Relaxed surfaces of CaMg26O27 (Fm-3m)

Miller indices refer to the conventional cell with roughly a = 12.7 Å. A slab's termination, or an adsorbate's site, needn't be the most stable one. Unless it was free, the lattice is the bulk crystal's, which may come from another functional.

A (100) slab (2 Ca, 52 Mg and 54 O atoms), relaxed in r2SCAN+rVV10 with the first 36 atoms held:
108
Lattice="8.9565 0 0 0 8.9565 0 0 0 25.5877" pbc="T T F"
O 4.478 4.478 11.628
Mg 0 0 11.744
Mg 2.982 0 11.734
Mg 5.974 0 11.734
O 1.493 1.493 11.732
O 4.478 1.493 11.732
O 7.464 1.493 11.732
Mg 0 2.982 11.734
Mg 2.972 2.972 11.713
Mg 5.985 2.972 11.713
O 1.493 4.478 11.732
O 7.464 4.478 11.732
Mg 0 5.974 11.734
Mg 2.972 5.985 11.713
Mg 5.985 5.985 11.713
O 1.493 7.464 11.732
O 4.478 7.464 11.732
O 7.464 7.464 11.732
O 0 0 13.843
O 2.986 0 13.843
O 5.971 0 13.843
Mg 1.484 1.484 13.843
Mg 4.478 1.466 13.843
Mg 7.472 1.484 13.843
O 2.912 2.912 13.843
O 6.045 2.912 13.843
O 0 2.986 13.843
Mg 1.466 4.478 13.843
Ca 4.478 4.478 13.843
Mg 7.491 4.478 13.843
O 0 5.971 13.843
O 2.912 6.045 13.843
O 6.045 6.045 13.843
Mg 1.484 7.472 13.843
Mg 4.478 7.491 13.843
Mg 7.472 7.472 13.843
Ca 0 0 7.167
O 4.478 1.491 7.528
O 1.57 1.57 7.48
O 7.387 1.57 7.48
O 1.491 4.478 7.528
O 4.478 4.478 7.512
O 7.465 4.478 7.528
O 1.57 7.387 7.48
O 7.387 7.387 7.48
O 4.478 7.465 7.528
Mg 3.027 0 7.579
Mg 5.93 0 7.579
Mg 0 3.027 7.579
Mg 2.997 2.997 7.563
Mg 5.959 2.997 7.563
Mg 0 5.93 7.579
Mg 2.997 5.959 7.563
Mg 5.959 5.959 7.563
O 0 0 9.62
O 2.984 0 9.636
O 5.973 0 9.636
Mg 1.484 1.484 9.614
Mg 4.478 1.5 9.637
Mg 7.473 1.484 9.614
O 0 2.984 9.636
O 2.982 2.982 9.636
O 5.974 2.982 9.636
Mg 1.5 4.478 9.637
Mg 4.478 4.478 9.618
Mg 7.456 4.478 9.637
O 0 5.973 9.636
O 2.982 5.974 9.636
O 5.974 5.974 9.636
Mg 1.484 7.473 9.614
Mg 4.478 7.456 9.637
Mg 7.473 7.473 9.614
O 4.478 1.496 15.945
O 1.496 4.478 15.945
O 7.461 4.478 15.945
O 4.478 7.461 15.945
Mg 0 0 15.962
Mg 2.98 0 15.952
Mg 5.977 0 15.952
O 1.485 1.485 15.956
O 7.471 1.485 15.956
Mg 0 2.98 15.952
Mg 2.97 2.97 15.98
Mg 5.987 2.97 15.98
Mg 0 5.977 15.952
Mg 2.97 5.987 15.98
Mg 5.987 5.987 15.98
O 1.485 7.471 15.956
O 7.471 7.471 15.956
O 4.478 4.478 16.062
Mg 1.489 1.489 18.036
Mg 4.478 1.489 18.031
Mg 7.467 1.489 18.036
Mg 1.489 4.478 18.031
Mg 7.467 4.478 18.031
Mg 1.489 7.467 18.036
Mg 4.478 7.467 18.031
Mg 7.467 7.467 18.036
O 0 0 18.085
O 2.987 0 18.066
O 5.969 0 18.066
O 0 2.987 18.066
O 2.977 2.977 18.09
O 5.98 2.977 18.09
Mg 4.478 4.478 18.071
O 0 5.969 18.066
O 2.977 5.98 18.09
O 5.98 5.98 18.09

A (100) slab (2 Ca, 52 Mg and 54 O atoms), relaxed in r2SCAN+rVV10:
108
Lattice="8.9565 0 0 0 8.9565 0 0 0 25.7845" pbc="T T F"
O 0 0 7.421
O 2.989 0 7.613
O 5.968 0 7.613
Mg 1.514 1.514 7.603
Mg 7.443 1.514 7.603
O 0 2.989 7.613
O 2.994 2.994 7.59
O 5.963 2.994 7.59
Mg 4.478 4.478 7.628
O 0 5.968 7.613
O 2.994 5.963 7.59
O 5.963 5.963 7.59
Mg 1.514 7.443 7.603
Mg 7.443 7.443 7.603
Mg 4.478 1.498 7.655
Mg 1.498 4.478 7.655
Mg 7.459 4.478 7.655
Mg 4.478 7.459 7.655
Ca 0 0 9.689
Mg 3.011 0 9.726
Mg 5.946 0 9.726
O 4.478 1.495 9.736
O 1.567 1.567 9.724
O 7.39 1.567 9.724
Mg 0 3.011 9.726
Mg 2.996 2.996 9.727
Mg 5.96 2.996 9.727
O 1.495 4.478 9.736
O 4.478 4.478 9.731
O 7.461 4.478 9.736
Mg 0 5.946 9.726
Mg 2.996 5.96 9.727
Mg 5.96 5.96 9.727
O 1.567 7.39 9.724
O 7.39 7.39 9.724
O 4.478 7.461 9.736
O 2.985 0 11.836
O 5.972 0 11.836
Mg 4.478 1.497 11.838
O 0 2.985 11.836
O 2.986 2.986 11.84
O 5.971 2.986 11.84
Mg 1.497 4.478 11.838
Mg 4.478 4.478 11.832
Mg 7.46 4.478 11.838
O 0 5.972 11.836
O 2.986 5.971 11.84
O 5.971 5.971 11.84
Mg 4.478 7.46 11.838
O 0 0 11.925
Mg 1.505 1.505 11.853
Mg 7.452 1.505 11.853
Mg 1.505 7.452 11.853
Mg 7.452 7.452 11.853
Mg 2.982 0 13.946
Mg 5.975 0 13.946
O 1.493 1.493 13.945
O 4.478 1.493 13.948
O 7.464 1.493 13.945
Mg 0 2.982 13.946
Mg 2.974 2.974 13.931
Mg 5.983 2.974 13.931
O 1.493 4.478 13.948
O 4.478 4.478 13.859
O 7.463 4.478 13.948
Mg 0 5.975 13.946
Mg 2.974 5.983 13.931
Mg 5.983 5.983 13.931
O 1.493 7.464 13.945
O 4.478 7.463 13.948
O 7.464 7.464 13.945
Mg 0 0 13.953
O 2.983 0 16.048
O 5.973 0 16.048
O 0 2.983 16.048
O 0 5.973 16.048
O 0 0 16.053
Mg 1.482 1.482 16.058
Mg 4.478 1.468 16.058
Mg 7.475 1.482 16.058
O 2.911 2.911 16.061
O 6.045 2.911 16.061
Mg 1.468 4.478 16.058
Ca 4.478 4.478 16.095
Mg 7.489 4.478 16.058
O 2.911 6.045 16.061
O 6.045 6.045 16.061
Mg 1.482 7.475 16.058
Mg 4.478 7.489 16.058
Mg 7.475 7.475 16.058
Mg 2.981 0 18.129
Mg 5.976 0 18.129
Mg 0 2.981 18.129
Mg 0 5.976 18.129
Mg 0 0 18.156
O 1.485 1.485 18.194
O 4.478 1.49 18.171
O 7.472 1.485 18.194
Mg 2.964 2.964 18.181
Mg 5.992 2.964 18.181
O 1.49 4.478 18.171
O 7.467 4.478 18.171
Mg 2.964 5.992 18.181
Mg 5.992 5.992 18.181
O 1.485 7.472 18.194
O 4.478 7.467 18.171
O 7.472 7.472 18.194
O 4.478 4.478 18.363
